Relaxed structures: InOCl on Cu2WS4

In the stack, the two sheets are strained by up to about 3% to share a cell.

The stack (Cl24Cu12In24O24S24W6), relaxed in r2SCAN+rVV10:
114
Lattice="10.6895 0 0 0 16.261 0 0 0 25.4845" pbc="T T F"
S 4.064 1.293 6.999
S 9.408 1.292 6.997
S 1.283 4.126 6.995
S 6.625 4.126 6.997
S 4.065 6.714 6.999
S 9.409 6.716 6.996
S 1.281 9.545 6.996
S 6.624 9.544 6.997
S 4.064 12.134 6.998
S 9.407 12.135 6.994
S 1.282 14.967 6.998
S 6.625 14.967 6.999
W -0.001 -0.001 8.291
Cu 2.672 -0.001 8.291
W 5.345 0 8.293
Cu 8.017 -0.001 8.29
Cu 0.001 2.709 8.286
Cu 5.345 2.71 8.29
W 0.001 5.42 8.287
Cu 2.672 5.42 8.29
W 5.345 5.42 8.292
Cu 8.016 5.421 8.288
Cu 0 8.13 8.291
Cu 5.345 8.13 8.292
Cu 2.673 10.839 8.29
W 5.345 10.839 8.291
Cu 8.017 10.84 8.287
W 10.688 10.84 8.286
Cu -0.001 13.551 8.288
Cu 5.344 13.551 8.29
S 1.275 1.296 9.587
S 6.626 1.294 9.587
S 4.064 4.127 9.587
S 9.408 4.121 9.569
S 1.276 6.71 9.593
S 6.625 6.71 9.592
S 4.066 9.55 9.595
S 9.41 9.55 9.585
S 1.276 12.135 9.579
S 6.631 12.133 9.578
S 4.068 14.969 9.595
S 9.412 14.964 9.586
Cl 2.094 0.163 12.88
Cl 5.653 0.164 12.88
Cl 9.217 0.174 12.878
Cl 2.089 4.233 12.872
Cl 5.659 4.233 12.875
Cl 9.215 4.236 12.896
Cl 2.092 8.302 12.876
Cl 5.655 8.3 12.875
Cl 9.217 8.292 12.881
Cl 2.098 12.366 12.889
Cl 5.648 12.364 12.885
Cl 9.218 12.363 12.869
In 0.31 0.171 14.675
In 3.874 0.17 14.676
In 7.435 0.173 14.675
In 0.312 4.237 14.678
In 3.874 4.236 14.674
In 7.434 4.237 14.679
In 0.311 8.301 14.675
In 3.873 8.303 14.675
In 7.435 8.301 14.676
In 0.31 12.367 14.675
In 3.874 12.368 14.68
In 7.436 12.367 14.675
O 0.31 2.204 15.31
O 3.874 2.204 15.31
O 7.436 2.203 15.312
O 0.31 6.269 15.31
O 3.874 6.269 15.309
O 7.436 6.269 15.312
O 0.309 10.334 15.309
O 3.874 10.334 15.312
O 7.437 10.334 15.31
O 0.309 14.399 15.309
O 3.874 14.4 15.313
O 7.437 14.399 15.31
O 2.09 0.171 16.049
O 5.655 0.171 16.048
O 9.218 0.171 16.047
O 2.091 4.236 16.047
O 5.654 4.236 16.047
O 2.091 8.301 16.048
O 5.655 8.301 16.047
O 9.218 8.301 16.048
O 5.656 12.366 16.049
O 9.218 12.366 16.046
O 9.219 4.236 16.051
O 2.09 12.366 16.05
In 2.091 2.203 16.682
In 5.656 2.204 16.682
In 9.218 2.205 16.682
In 2.091 6.269 16.682
In 5.656 6.27 16.682
In 9.218 6.269 16.682
In 2.091 10.335 16.682
In 5.656 10.335 16.682
In 9.218 10.335 16.682
In 2.091 14.4 16.682
In 5.656 14.4 16.682
In 9.218 14.401 16.682
Cl 0.31 2.201 18.478
Cl 3.873 2.203 18.477
Cl 7.436 2.203 18.479
Cl 0.31 6.266 18.478
Cl 3.873 6.268 18.477
Cl 7.436 6.268 18.479
Cl 0.31 10.331 18.478
Cl 3.873 10.333 18.478
Cl 7.436 10.333 18.478
Cl 0.31 14.397 18.478
Cl 3.873 14.398 18.478
Cl 7.436 14.398 18.478
